Relaxed point defects in Sr3Zr2S2O5 (Cmc21)

Each is one defect in a periodic cell, named by the atoms that it adds and removes. Nearby atoms may have rearranged, and its site needn't be the most stable one. Unless it was free, the lattice is the bulk crystal's, which may come from another functional.

One interstitial S atom (O40S17Sr24Zr16, charge -2), loosely relaxed in r2SCAN:
97
Lattice="0 0 -11.7438 0 -11.7277 -5.8719 -11.9181 -2.9319 -5.8719" pbc="T T T"
O -10.009 -11.488 -20.726
Sr -7.742 -13.241 -19.086
S -7.292 -10.289 -19.092
Zr -9.858 -10.258 -19.023
O -9.935 -6.122 -17.854
O -9.95 -11.991 -17.838
O -1.918 -11.909 -17.456
O -9.806 -9.074 -17.308
Zr -1.927 -10.169 -16.211
Sr -4.155 -7.418 -16.24
S -7.237 -7.253 -16.183
Zr -9.843 -13.211 -16.149
S -7.259 -13.144 -16.137
S -4.713 -10.312 -16.092
Sr -7.719 -10.205 -16.083
Zr -9.841 -7.372 -16.084
Sr -7.79 -4.333 -16.082
O -0.011 -10.76 -15.607
O -1.939 -8.554 -14.866
O -9.947 -5.625 -14.914
O -10.023 -11.573 -14.838
O -2.284 -11.518 -14.467
O -9.658 -2.717 -14.458
O -9.681 -8.543 -14.418
O -2.018 -5.61 -14.407
S -7.238 -10.208 -13.257
Sr -11.917 -7.326 -13.287
Sr -7.655 -13.167 -13.162
Sr -4.23 -10.295 -13.246
Sr -0.005 -10.291 -13.218
Sr -7.726 -7.374 -13.235
S -4.654 -7.344 -13.222
Zr -2.087 -7.331 -13.158
S -7.227 -4.473 -13.163
Sr -4.179 -4.414 -13.208
Sr -0.008 -4.373 -13.152
Zr -9.848 -4.347 -13.234
Zr -2.106 -1.513 -13.211
Zr -10.01 -10.333 -13.107
O -0.013 -7.18 -13.087
S -4.688 -1.483 -13.123
O -1.988 -9.058 -11.969
O -10.002 -6.089 -11.98
O -2.008 -3.198 -11.988
O -9.235 -11.861 -11.854
O -2.123 -12.001 -11.491
O -9.993 -9.001 -11.473
O -9.793 -3.195 -11.498
O -2.144 -6.136 -11.445
Sr -7.787 -10.347 -10.359
Zr -10.013 -13.1 -10.33
O -0.012 -10.511 -10.272
Zr -2.098 -10.287 -10.289
S -4.683 -10.207 -10.289
S -7.269 -7.35 -10.305
Zr -9.851 -7.285 -10.284
S -4.701 -4.314 -10.292
S -7.216 -13.243 -10.186
Sr -4.192 -7.266 -10.22
Sr -0.009 -7.298 -10.245
O -0.009 -4.549 -10.231
Sr -7.731 -4.362 -10.237
Zr -2.086 -4.436 -10.208
Sr -4.129 -1.394 -10.202
Sr -0.004 -1.435 -10.245
O -9.749 -5.596 -9.072
O -1.918 -8.645 -8.972
O -1.979 -2.693 -9.045
O -2.179 -11.55 -8.606
O -2.262 -5.626 -8.557
O -9.781 -2.755 -8.605
O -9.914 -8.543 -8.535
O -0.009 -6.791 -7.816
Sr -0.022 -10.707 -7.743
Sr -7.726 -7.334 -7.356
S -4.722 -7.282 -7.402
Zr -2.078 -1.413 -7.359
Sr -4.285 -10.237 -7.308
Zr -9.835 -4.442 -7.338
S -7.255 -4.403 -7.268
Sr -4.193 -4.448 -7.345
S -4.679 -1.542 -7.277
O -0.003 -1.269 -7.346
Zr -1.921 -7.402 -7.244
O -1.931 -3.169 -6.117
O -2.695 -8.935 -6.004
S -0.007 -8.795 -5.871
O -10.006 -3.11 -5.706
O -1.962 -6.075 -5.604
Sr -0.005 -1.559 -4.508
S -4.665 -4.427 -4.408
Zr -2.087 -4.353 -4.414
Sr -4.222 -1.439 -4.345
O -0.008 -4.269 -4.199
Sr -0.012 -6.882 -3.943
O -2.185 -2.664 -3.202
O -0.012 -1.533 -1.68

One interstitial S atom (O40S17Sr24Zr16, charge -1, atomic moments summing to 0.8 μB), loosely relaxed in r2SCAN:
97
Lattice="0 0 -11.7438 0 -11.7277 -5.8719 -11.9181 -2.9319 -5.8719" pbc="T T T"
Zr -10.019 -13.169 -22.001
O -10.026 -11.497 -20.727
Sr -7.721 -13.239 -19.08
S -7.28 -10.293 -19.091
Zr -9.852 -10.263 -19.022
O -9.935 -6.13 -17.861
O -9.953 -11.991 -17.836
O -1.92 -11.923 -17.438
O -9.792 -9.074 -17.309
Zr -9.843 -13.21 -16.151
Sr -4.095 -7.386 -16.211
S -7.221 -7.254 -16.184
S -7.259 -13.134 -16.134
S -4.668 -10.276 -16.121
Sr -7.698 -10.196 -16.093
Zr -1.922 -10.236 -16.134
Zr -9.831 -7.362 -16.1
Sr -7.766 -4.341 -16.085
O -0.012 -10.816 -15.56
O -1.91 -8.562 -14.864
O -9.937 -5.621 -14.919
O -10.031 -11.56 -14.848
O -2.313 -11.51 -14.439
O -9.654 -8.526 -14.419
O -2.029 -5.625 -14.422
O -9.635 -2.712 -14.432
Sr -7.719 -13.188 -13.173
Zr -10.017 -10.259 -13.174
Sr -4.262 -10.305 -13.23
Sr -0.007 -10.312 -13.165
S -7.287 -10.243 -13.222
Sr -7.699 -7.367 -13.236
S -4.651 -7.356 -13.221
Zr -2.081 -7.337 -13.156
S -7.225 -4.47 -13.161
Zr -9.846 -4.361 -13.223
Sr -4.184 -4.417 -13.216
Sr -0.007 -4.377 -13.164
Zr -2.105 -1.514 -13.214
O -0.008 -7.163 -13.075
S -4.688 -1.484 -13.128
O -1.983 -9.059 -11.967
O -9.994 -6.093 -11.984
O -2.001 -3.198 -11.991
O -9.434 -11.871 -11.862
O -2.126 -12 -11.489
O -10.013 -8.998 -11.485
O -9.801 -3.196 -11.495
O -2.145 -6.134 -11.446
O -0.013 -10.508 -10.273
Sr -7.849 -10.32 -10.329
Zr -2.105 -10.285 -10.288
S -4.693 -10.207 -10.281
Zr -9.853 -7.282 -10.285
S -7.269 -7.348 -10.302
Sr -0.009 -7.31 -10.299
S -4.702 -4.319 -10.299
Sr -0.005 -1.495 -10.271
S -7.269 -13.208 -10.222
Sr -4.204 -7.268 -10.225
O -0.005 -4.534 -10.231
Sr -7.728 -4.361 -10.234
Zr -2.088 -4.426 -10.225
Sr -4.154 -1.403 -10.203
O -9.754 -5.595 -9.075
O -1.92 -8.625 -8.988
O -1.988 -2.688 -9.048
O -2.181 -11.538 -8.595
O -2.282 -5.601 -8.556
O -9.772 -2.746 -8.596
O -9.898 -8.557 -8.549
O -0.009 -6.744 -7.865
Sr -0.017 -10.71 -7.75
Sr -7.714 -7.343 -7.354
S -4.669 -7.315 -7.367
Sr -0.002 -4.345 -7.429
Sr -4.229 -10.249 -7.317
Zr -1.917 -7.33 -7.307
Zr -9.833 -4.447 -7.341
S -7.255 -4.414 -7.27
Sr -4.217 -4.437 -7.347
S -4.7 -1.539 -7.279
Zr -2.088 -1.427 -7.348
O -0.007 -1.289 -7.346
O -1.939 -3.168 -6.118
O -2.502 -8.938 -6.008
S -0.008 -8.803 -5.881
O -10.009 -3.127 -5.692
O -1.937 -6.067 -5.618
Sr -0.009 -1.556 -4.5
S -4.665 -4.422 -4.411
Zr -2.085 -4.349 -4.413
Sr -4.238 -1.439 -4.351
O -0.009 -4.262 -4.187
Sr -0.009 -6.877 -3.94
O -2.184 -2.66 -3.204
O -0.011 -1.53 -1.68

One interstitial Sr atom (O40S16Sr25Zr16, charge +2), relaxed in r2SCAN:
97
Lattice="0 0 -11.7438 0 -11.7277 -5.8719 -11.9181 -2.9319 -5.8719" pbc="T T T"
O -11.897 -13.392 -22.039
O -9.988 -11.464 -20.821
Sr -11.882 -7.308 -19.255
Sr -11.863 -13.184 -19.231
Sr -7.712 -13.247 -19.075
S -7.227 -10.349 -19.084
Zr -9.847 -10.221 -19.099
O -11.884 -9.951 -19.08
O -10.018 -11.949 -17.89
O -10.04 -6.077 -17.847
O -2.203 -11.939 -17.42
O -9.729 -9.049 -17.375
Sr -11.899 -10.232 -16.307
Zr -2.013 -10.248 -16.256
Sr -11.88 -4.345 -16.278
O -11.912 -13.489 -16.243
Zr -9.874 -13.198 -16.242
Sr -7.678 -10.172 -16.189
S -4.633 -10.164 -16.154
Zr -9.862 -7.33 -16.186
Sr -4.21 -7.259 -16.161
S -7.249 -7.231 -16.185
Sr -7.673 -4.331 -16.206
S -7.273 -13.077 -16.138
O -11.888 -7.654 -16.093
O -10.051 -11.542 -14.897
O -1.968 -8.613 -14.862
O -10.059 -5.629 -14.915
O -2.01 -11.514 -14.534
O -9.782 -2.664 -14.469
O -9.732 -8.52 -14.438
O -2.138 -5.57 -14.427
Sr -11.913 -13.178 -13.402
Sr -3.66 -10.069 -13.396
Sr -11.892 -7.305 -13.388
Sr -8.072 -13.304 -13.309
S -7.303 -10.277 -13.272
Zr -9.918 -10.211 -13.269
Sr -7.679 -7.349 -13.251
S -7.244 -4.458 -13.279
Zr -9.846 -4.37 -13.264
Sr -4.198 -4.431 -13.252
S -4.633 -1.543 -13.285
S -4.634 -7.357 -13.225
Zr -2.001 -7.223 -13.233
Zr -1.985 -1.463 -13.201
O -11.879 -4.06 -13.049
O -9.991 -11.945 -12.016
O -1.835 -8.966 -11.997
O -10.039 -6.063 -11.98
O -1.829 -3.136 -11.955
Sr -5.659 -11.722 -11.806
O -2.376 -11.819 -11.662
O -9.795 -9.038 -11.509
O -2.127 -6.101 -11.49
O -9.665 -3.169 -11.529
Sr -11.908 -10.255 -10.432
Sr -11.826 -4.375 -10.426
Sr -4.256 -1.353 -10.392
Zr -9.886 -13.185 -10.321
Zr -2.005 -10.227 -10.326
Zr -9.87 -7.307 -10.334
S -7.264 -7.211 -10.321
Sr -4.215 -7.142 -10.31
Zr -1.999 -4.386 -10.299
Sr -7.644 -4.295 -10.339
S -4.614 -4.254 -10.322
S -7.27 -13.123 -10.245
Sr -7.985 -10.08 -10.152
S -4.598 -9.958 -10.157
O -11.893 -7.649 -10.204
O -1.759 -8.592 -9.03
O -10.123 -5.672 -9.018
O -1.675 -2.75 -8.995
O -2.12 -11.562 -8.686
O -9.652 -8.568 -8.611
O -2.195 -5.609 -8.573
O -9.86 -2.726 -8.635
S -4.549 -1.719 -7.571
Sr -7.665 -7.392 -7.371
S -4.636 -7.443 -7.364
Zr -2.039 -7.307 -7.405
S -7.281 -4.459 -7.406
Sr -4.25 -4.537 -7.37
Zr -9.883 -4.417 -7.376
Zr -1.968 -1.451 -7.416
Sr -4.182 -10.351 -7.328
O -0.002 -7.012 -7.294
O -11.902 -4.084 -7.189
O -1.85 -9.004 -6.135
O -1.843 -3.032 -5.99
O -9.678 -3.126 -5.685
O -2.144 -6.126 -5.632
Zr -1.988 -4.459 -4.456
S -4.622 -4.314 -4.448
Sr -3.678 -1.596 -4.28
O -1.817 -2.735 -3.128

One interstitial Zr atom (O40S16Sr24Zr17, charge +4), relaxed in r2SCAN:
97
Lattice="0 0 -11.7438 0 -11.7277 -5.8719 -11.9181 -2.9319 -5.8719" pbc="T T T"
O -11.888 -13.465 -21.883
O -9.96 -11.504 -20.737
Sr -7.686 -13.278 -19.064
Sr -11.882 -13.237 -19.143
Zr -9.969 -10.255 -19.097
S -7.198 -10.242 -19.037
O -9.881 -11.908 -17.789
O -10.05 -6.105 -17.816
Zr -6.002 -8.784 -17.614
O -2.22 -11.892 -17.416
O -9.789 -9.001 -17.408
O -11.904 -13.382 -16.214
Zr -9.865 -13.271 -16.175
S -4.722 -10.118 -16.171
S -7.205 -7.3 -16.232
Sr -11.894 -4.386 -16.231
S -7.25 -13.126 -16.141
Zr -1.924 -10.266 -16.137
Zr -10.005 -7.355 -16.139
Sr -7.702 -4.299 -16.147
Sr -8.216 -10.385 -15.989
Sr -3.789 -7.115 -15.947
O -10.062 -11.557 -14.853
O -1.927 -8.547 -14.916
O -9.969 -5.659 -14.917
O -2.251 -11.461 -14.47
O -9.647 -8.622 -14.503
O -2.179 -5.668 -14.472
O -9.733 -2.666 -14.396
Sr -11.864 -13.205 -13.36
Sr -0.065 -4.4 -13.379
Sr -7.681 -13.262 -13.209
S -7.26 -10.357 -13.207
Zr -9.864 -10.272 -13.168
O -11.903 -9.956 -13.246
Sr -7.714 -7.411 -13.198
S -4.678 -7.412 -13.19
Zr -2.076 -7.328 -13.168
S -7.265 -4.496 -13.225
Zr -9.867 -4.387 -13.248
Sr -4.248 -4.438 -13.22
S -4.621 -1.496 -13.242
Zr -2.008 -1.512 -13.21
Sr -4.216 -10.322 -13.145
O -0.025 -7.137 -13.128
O -1.92 -9.042 -11.987
O -10.068 -6.095 -11.993
O -1.897 -3.186 -11.951
O -10.073 -11.935 -11.921
O -2.163 -11.976 -11.529
O -9.771 -9.043 -11.505
O -2.147 -6.141 -11.466
O -9.776 -3.221 -11.481
Zr -9.903 -7.31 -10.357
Zr -9.821 -13.198 -10.261
S -7.245 -13.09 -10.256
Zr -2.033 -10.295 -10.348
Sr -11.858 -10.187 -10.307
Sr -7.712 -10.181 -10.297
Sr -0.066 -7.366 -10.341
S -7.277 -7.267 -10.276
Sr -4.215 -7.273 -10.276
Zr -2.106 -4.414 -10.277
Sr -7.688 -4.349 -10.274
S -4.679 -4.324 -10.294
Sr -4.198 -1.427 -10.293
S -4.642 -10.192 -10.216
O -0.046 -4.7 -10.091
O -1.951 -8.638 -8.969
O -1.922 -2.721 -9.038
O -9.964 -5.708 -8.948
O -1.977 -11.572 -8.64
O -9.855 -8.617 -8.619
O -2.298 -5.667 -8.557
O -9.82 -2.692 -8.546
Sr -8.226 -7.162 -7.51
Sr -3.703 -10.412 -7.438
Sr -0.056 -4.374 -7.426
S -4.671 -1.521 -7.366
Zr -2.065 -1.441 -7.392
O -0.009 -1.203 -7.352
S -4.71 -7.416 -7.266
Zr -1.947 -7.294 -7.348
S -7.264 -4.463 -7.323
Sr -4.232 -4.389 -7.345
Zr -9.897 -4.337 -7.315
O -11.91 -4.147 -7.146
O -1.919 -9.003 -6.086
O -1.906 -3.126 -6.102
O -2.082 -6.083 -5.649
O -9.731 -3.176 -5.577
Sr -0.034 -1.43 -4.54
O -0.004 -4.626 -4.365
S -4.644 -4.324 -4.418
Zr -2.034 -4.343 -4.439
Sr -4.233 -1.403 -4.435
O -1.802 -2.749 -3.12

One interstitial Zr atom (O40S16Sr24Zr17, charge +3, atomic moments summing to 0.6 μB), relaxed in r2SCAN:
97
Lattice="0 0 -11.7438 0 -11.7277 -5.8719 -11.9181 -2.9319 -5.8719" pbc="T T T"
O -11.903 -13.462 -21.892
O -9.978 -11.505 -20.749
Sr -11.888 -13.226 -19.154
Sr -7.681 -13.267 -19.073
Zr -9.937 -10.258 -19.102
S -7.194 -10.302 -19.085
O -9.898 -11.92 -17.799
O -10.045 -6.108 -17.826
Zr -6.006 -8.79 -17.614
O -2.212 -11.908 -17.406
O -9.795 -9.007 -17.4
O -11.907 -13.394 -16.2
Zr -9.867 -13.263 -16.174
S -7.197 -7.246 -16.177
Sr -11.904 -4.38 -16.238
S -7.258 -13.133 -16.142
Zr -1.962 -10.269 -16.135
S -4.731 -10.178 -16.113
Zr -9.969 -7.343 -16.14
Sr -7.695 -4.305 -16.146
Sr -8.174 -10.361 -16.01
Sr -3.82 -7.148 -15.973
O -10.047 -11.542 -14.87
O -1.922 -8.543 -14.921
O -9.984 -5.647 -14.914
O -2.226 -11.463 -14.45
O -9.67 -8.612 -14.487
O -2.181 -5.666 -14.469
O -9.74 -2.66 -14.391
Sr -11.885 -13.197 -13.356
Sr -0.047 -4.407 -13.373
Sr -7.691 -13.255 -13.213
S -7.27 -10.352 -13.201
Zr -9.874 -10.269 -13.174
Sr -4.22 -10.324 -13.158
O -11.915 -9.981 -13.239
Sr -7.701 -7.406 -13.211
S -4.667 -7.412 -13.19
Zr -2.062 -7.327 -13.174
S -7.264 -4.485 -13.217
Zr -9.869 -4.382 -13.242
Sr -4.238 -4.447 -13.225
S -4.618 -1.509 -13.238
Zr -2.012 -1.504 -13.213
O -0.014 -7.136 -13.136
O -1.913 -9.047 -11.991
O -10.074 -6.094 -11.987
O -1.879 -3.183 -11.957
O -10.073 -11.947 -11.934
O -2.165 -11.988 -11.512
O -9.787 -9.051 -11.497
O -2.135 -6.135 -11.468
O -9.776 -3.227 -11.468
Zr -9.838 -13.203 -10.267
S -7.253 -13.099 -10.27
Zr -2.037 -10.291 -10.342
Sr -11.869 -10.197 -10.315
Sr -7.707 -10.188 -10.288
Zr -9.899 -7.314 -10.349
S -7.283 -7.267 -10.282
Sr -4.216 -7.268 -10.275
Sr -0.05 -7.348 -10.34
Sr -7.691 -4.352 -10.273
Zr -2.088 -4.407 -10.28
S -4.67 -4.318 -10.299
Sr -4.211 -1.417 -10.288
S -4.641 -10.19 -10.226
O -0.03 -4.686 -10.103
O -1.944 -8.627 -8.984
O -9.967 -5.699 -8.955
O -1.91 -2.714 -9.037
O -2.004 -11.552 -8.62
O -9.842 -8.605 -8.607
O -2.266 -5.649 -8.557
O -9.822 -2.681 -8.538
Sr -8.18 -7.189 -7.479
Sr -3.755 -10.394 -7.415
Zr -1.983 -7.296 -7.352
Sr -4.239 -4.405 -7.351
Sr -0.044 -4.391 -7.437
S -4.667 -1.53 -7.357
Zr -2.06 -1.445 -7.382
S -4.722 -7.366 -7.328
S -7.272 -4.453 -7.327
Zr -9.896 -4.34 -7.32
O -0.007 -1.193 -7.335
O -11.911 -4.139 -7.161
O -1.935 -9.012 -6.09
O -1.881 -3.134 -6.1
O -2.08 -6.092 -5.641
O -9.744 -3.188 -5.572
Sr -0.029 -1.436 -4.543
Zr -2.031 -4.353 -4.437
S -4.634 -4.32 -4.421
Sr -4.234 -1.398 -4.428
O -0.002 -4.634 -4.346
O -1.806 -2.743 -3.125

O in place of one Sr atom (O41S16Sr23Zr16, charge +2), loosely relaxed in r2SCAN:
96
Lattice="0 0 -11.7438 0 -11.7277 -5.8719 -11.9181 -2.9319 -5.8719" pbc="T T T"
O -11.915 -13.547 -22.084
O -10.248 -11.65 -20.683
Sr -11.865 -13.253 -19.222
Sr -7.71 -13.299 -19.178
Zr -9.858 -10.298 -19.18
S -7.319 -10.442 -19.107
O -11.914 -9.926 -19.089
O -9.644 -6.101 -17.9
O -10.188 -11.833 -17.748
O -9.738 -8.977 -17.449
O -2.19 -12.088 -17.312
O -11.902 -7.203 -16.402
Sr -11.811 -10.264 -16.284
S -7.336 -13.18 -16.207
Zr -9.971 -13.14 -16.153
Sr -7.713 -10.26 -16.16
S -4.657 -10.253 -16.163
Zr -2.044 -10.35 -16.16
Zr -9.81 -7.356 -16.143
Sr -4.188 -7.322 -16.105
Sr -7.784 -4.396 -16.109
S -7.225 -7.322 -15.99
O -9.94 -5.631 -14.979
O -10.054 -11.527 -14.857
O -1.867 -8.635 -14.877
O -10.01 -8.622 -14.558
O -9.797 -2.761 -14.551
O -2.154 -11.519 -14.409
O -2.195 -5.667 -14.447
S -7.295 -10.361 -13.278
Sr -4.259 -4.511 -13.272
Zr -9.926 -4.414 -13.314
Sr -0.019 -4.442 -13.271
Sr -7.786 -13.229 -13.213
Sr -4.311 -10.373 -13.21
Zr -9.816 -10.264 -13.16
Zr -1.993 -7.377 -13.23
S -7.309 -4.507 -13.185
S -4.733 -1.579 -13.244
Zr -2.149 -1.514 -13.188
Sr -11.827 -7.44 -13.085
S -4.636 -7.442 -13.095
O -11.891 -10.019 -12.951
Sr -7.67 -7.462 -13.022
O -10.078 -11.948 -11.98
O -1.816 -9 -11.872
O -9.986 -5.934 -11.864
O -2.392 -3.264 -11.943
O -9.661 -8.724 -11.723
O -10.03 -3.013 -11.701
O -2.112 -12.033 -11.504
O -2.066 -6.117 -11.488
Sr -8.331 -4.185 -10.432
Zr -9.825 -13.165 -10.32
S -7.294 -13.174 -10.317
Zr -2.036 -10.357 -10.262
S -4.597 -10.186 -10.279
O -11.903 -7.624 -10.286
S -5.084 -4.693 -10.296
Zr -1.926 -4.421 -10.316
Sr -4.239 -1.481 -10.293
Sr -0.023 -1.431 -10.259
Sr -3.724 -7.47 -10.241
Zr -9.929 -7.367 -10.239
O -7.505 -6.542 -10.249
O -0.019 -10.627 -10.028
S -6.315 -6.087 -9.363
O -10.1 -5.622 -9.069
O -1.805 -8.62 -8.985
O -2.243 -2.8 -9.049
O -9.74 -8.495 -8.559
O -2.049 -5.687 -8.639
O -9.697 -2.826 -8.641
O -2.17 -11.562 -8.491
S -7.01 -4.857 -7.811
O -0.068 -1.434 -7.52
Sr -4.31 -10.355 -7.368
Sr -0.026 -10.3 -7.395
S -4.739 -1.628 -7.355
Zr -2.112 -1.491 -7.365
S -4.585 -7.429 -7.292
Zr -1.967 -7.391 -7.303
Zr -9.997 -4.455 -7.335
Sr -3.872 -4.473 -7.286
Sr -7.807 -7.645 -7.1
O -1.873 -9.055 -6.056
O -1.907 -3.191 -6.08
O -9.598 -3.166 -5.779
O -2.181 -6.088 -5.64
Sr -0.079 -1.51 -4.564
Sr -0.052 -7.402 -4.479
S -4.689 -4.351 -4.449
Zr -2.079 -4.432 -4.371
Sr -4.373 -1.395 -4.432
O -1.832 -2.785 -3.095
O -0.043 -1.475 -1.188

O in place of one Sr atom (O41S16Sr23Zr16, charge +4, atomic moments summing to 1.2 μB), loosely relaxed in r2SCAN:
96
Lattice="0 0 -11.7438 0 -11.7277 -5.8719 -11.9181 -2.9319 -5.8719" pbc="T T T"
O -10.269 -11.727 -20.699
Sr -11.911 -13.248 -19.191
Zr -9.921 -10.391 -19.173
Sr -7.695 -13.328 -19.104
S -7.306 -10.415 -19.144
O -10.119 -11.91 -17.774
O -10 -6.07 -17.805
O -9.779 -9.018 -17.458
O -2.26 -12.007 -17.391
O -0.007 -10.662 -16.331
Sr -11.861 -10.269 -16.318
S -7.293 -13.13 -16.18
Zr -2.065 -10.319 -16.204
Sr -7.735 -10.232 -16.152
S -4.705 -10.166 -16.16
Zr -9.916 -13.174 -16.137
Zr -9.92 -7.389 -16.085
S -7.289 -7.282 -16.085
Sr -4.271 -7.249 -16.126
Sr -7.722 -4.419 -16.081
O -1.822 -8.642 -14.938
O -10.105 -5.723 -14.855
O -10.046 -11.529 -14.845
O -2.119 -5.708 -14.56
O -9.692 -2.822 -14.605
O -2.123 -11.507 -14.468
O -9.778 -8.643 -14.464
Zr -2.042 -7.393 -13.29
Zr -9.874 -4.408 -13.264
Sr -7.721 -13.304 -13.238
S -7.222 -10.424 -13.218
Sr -4.211 -10.358 -13.197
S -4.671 -7.432 -13.193
Sr -11.837 -7.305 -13.249
Sr -0.097 -4.564 -13.167
S -7.249 -4.54 -13.206
Sr -4.227 -4.503 -13.23
S -4.666 -1.599 -13.24
Zr -2.09 -1.485 -13.223
Zr -9.809 -10.279 -13.143
Sr -7.746 -7.481 -13.115
O -0.028 -7.168 -13.145
O -11.91 -9.974 -12.984
O -10.11 -11.956 -11.965
O -1.966 -9.004 -11.924
O -9.762 -6.008 -11.852
O -1.827 -3.131 -11.95
O -9.611 -8.844 -11.641
O -2.085 -6.041 -11.638
O -9.834 -3.062 -11.633
O -2.141 -11.979 -11.51
Zr -9.91 -13.225 -10.354
Sr -3.781 -7.342 -10.37
Sr -8.053 -4.279 -10.403
Sr -0.103 -1.533 -10.358
S -7.207 -12.88 -10.292
Sr -11.894 -10.261 -10.3
Zr -2.057 -10.314 -10.277
S -4.717 -10.167 -10.274
Zr -9.954 -7.403 -10.254
Zr -2.059 -4.4 -10.313
S -4.633 -4.316 -10.327
Sr -4.267 -1.419 -10.281
O -0.018 -4.685 -10.226
O -0.02 -10.562 -10.115
O -7.508 -7.099 -9.508
O -1.92 -8.578 -9.019
O -10.018 -5.676 -9.013
O -1.932 -2.761 -9.01
S -6.293 -6.345 -8.931
O -2.217 -5.745 -8.66
O -9.621 -2.833 -8.673
O -2.204 -11.521 -8.562
O -9.997 -8.632 -8.603
S -5.126 -7.419 -7.556
S -7.031 -4.86 -7.619
Sr -4.231 -10.407 -7.361
Sr -0.075 -10.264 -7.443
Zr -9.986 -4.415 -7.362
Zr -2.062 -1.461 -7.37
Zr -1.92 -7.312 -7.341
Sr -3.922 -4.396 -7.322
S -4.683 -1.576 -7.349
O -0.002 -1.321 -7.266
O -11.916 -4.055 -7.216
Sr -8.223 -7.624 -7.107
O -2.085 -9.03 -6.151
O -1.953 -3.174 -6.123
O -2.433 -6.077 -5.76
O -9.341 -3.128 -5.809
O -0.012 -4.652 -4.611
Sr -0.028 -1.447 -4.543
Zr -2.082 -4.403 -4.432
S -4.726 -4.283 -4.437
Sr -4.171 -1.396 -4.422
O -1.866 -2.755 -3.168

O in place of one Sr atom (O41S16Sr23Zr16, charge -2), loosely relaxed in r2SCAN:
96
Lattice="0 0 -11.7438 0 -11.7277 -5.8719 -11.9181 -2.9319 -5.8719" pbc="T T T"
O -10.453 -11.606 -20.742
O -8.04 -10.965 -20.033
Sr -11.879 -13.166 -19.263
Zr -9.824 -10.27 -19.207
Sr -11.878 -7.364 -19.217
Sr -7.658 -13.214 -19.118
S -7.041 -10.196 -18.9
O -9.988 -6.082 -17.862
O -9.947 -11.909 -17.833
O -2.193 -11.993 -17.385
O -9.811 -9.038 -17.397
Sr -11.874 -10.25 -16.291
Sr -11.886 -4.383 -16.297
Zr -9.86 -13.19 -16.181
Zr -2.03 -10.285 -16.18
S -4.678 -10.178 -16.199
Zr -9.853 -7.359 -16.196
S -7.245 -7.273 -16.192
Sr -4.154 -7.285 -16.173
Sr -7.754 -4.345 -16.169
O -11.892 -13.421 -16.088
S -7.241 -13.128 -16.149
O -0.029 -10.618 -16.143
Sr -7.843 -10.219 -16.068
O -11.913 -7.545 -16.074
O -1.916 -8.539 -14.956
O -9.973 -11.474 -14.927
O -9.99 -5.622 -14.928
O -9.724 -8.57 -14.485
O -2.194 -11.438 -14.417
O -2.16 -5.592 -14.427
O -9.755 -2.652 -14.42
Sr -11.901 -13.203 -13.351
Sr -11.816 -7.423 -13.287
Zr -9.863 -4.375 -13.252
Sr -7.704 -13.22 -13.191
Zr -9.824 -10.264 -13.185
S -7.287 -10.332 -13.17
Sr -4.266 -10.309 -13.237
Sr -7.688 -7.428 -13.21
S -4.649 -7.392 -13.244
Zr -2.008 -7.312 -13.246
S -7.254 -4.48 -13.237
Sr -4.176 -4.444 -13.237
O -11.915 -4.115 -13.215
S -4.647 -1.521 -13.246
O 0 -7.057 -13.15
O -10.121 -11.938 -11.974
O -1.856 -9.04 -12.014
O -1.902 -3.188 -12.02
O -10.074 -6.018 -11.945
O -10.021 -8.87 -11.662
O -2.125 -12.024 -11.482
O -2.16 -6.129 -11.478
O -9.758 -3.167 -11.5
Sr -11.882 -4.411 -10.437
S -7.294 -13.186 -10.322
Zr -9.854 -13.14 -10.277
Zr -2.049 -10.28 -10.342
S -4.607 -10.198 -10.293
Zr -9.825 -7.36 -10.296
Sr -4.245 -7.298 -10.306
S -7.286 -7.249 -10.314
Zr -2.033 -4.401 -10.306
Sr -7.74 -4.341 -10.298
S -4.655 -4.321 -10.304
Sr -4.187 -1.397 -10.302
O -1.934 -8.554 -9.078
O -9.984 -5.588 -9.058
O -1.957 -2.642 -9.106
O -2.087 -11.454 -8.548
O -9.787 -8.478 -8.522
O -2.15 -5.565 -8.546
O -9.75 -2.643 -8.542
Sr -4.039 -10.293 -7.38
S -4.644 -7.377 -7.362
Sr -7.721 -7.34 -7.409
Zr -2.021 -7.309 -7.412
O -0.003 -7.134 -7.41
Zr -9.862 -4.362 -7.367
S -7.245 -4.444 -7.359
Sr -4.172 -4.439 -7.365
S -4.651 -1.535 -7.363
Zr -2.025 -1.447 -7.384
O -11.914 -4.171 -7.285
O -1.866 -3.185 -6.157
O -1.912 -9.031 -6.136
O -2.1 -6.116 -5.631
O -9.803 -3.174 -5.625
Sr -0.021 -7.303 -4.57
Zr -2.022 -4.39 -4.44
S -4.646 -4.338 -4.437
Sr -4.271 -1.389 -4.43
O -0.004 -4.57 -4.256
O -1.945 -2.66 -3.218
Zr -2.033 -1.457 -1.52
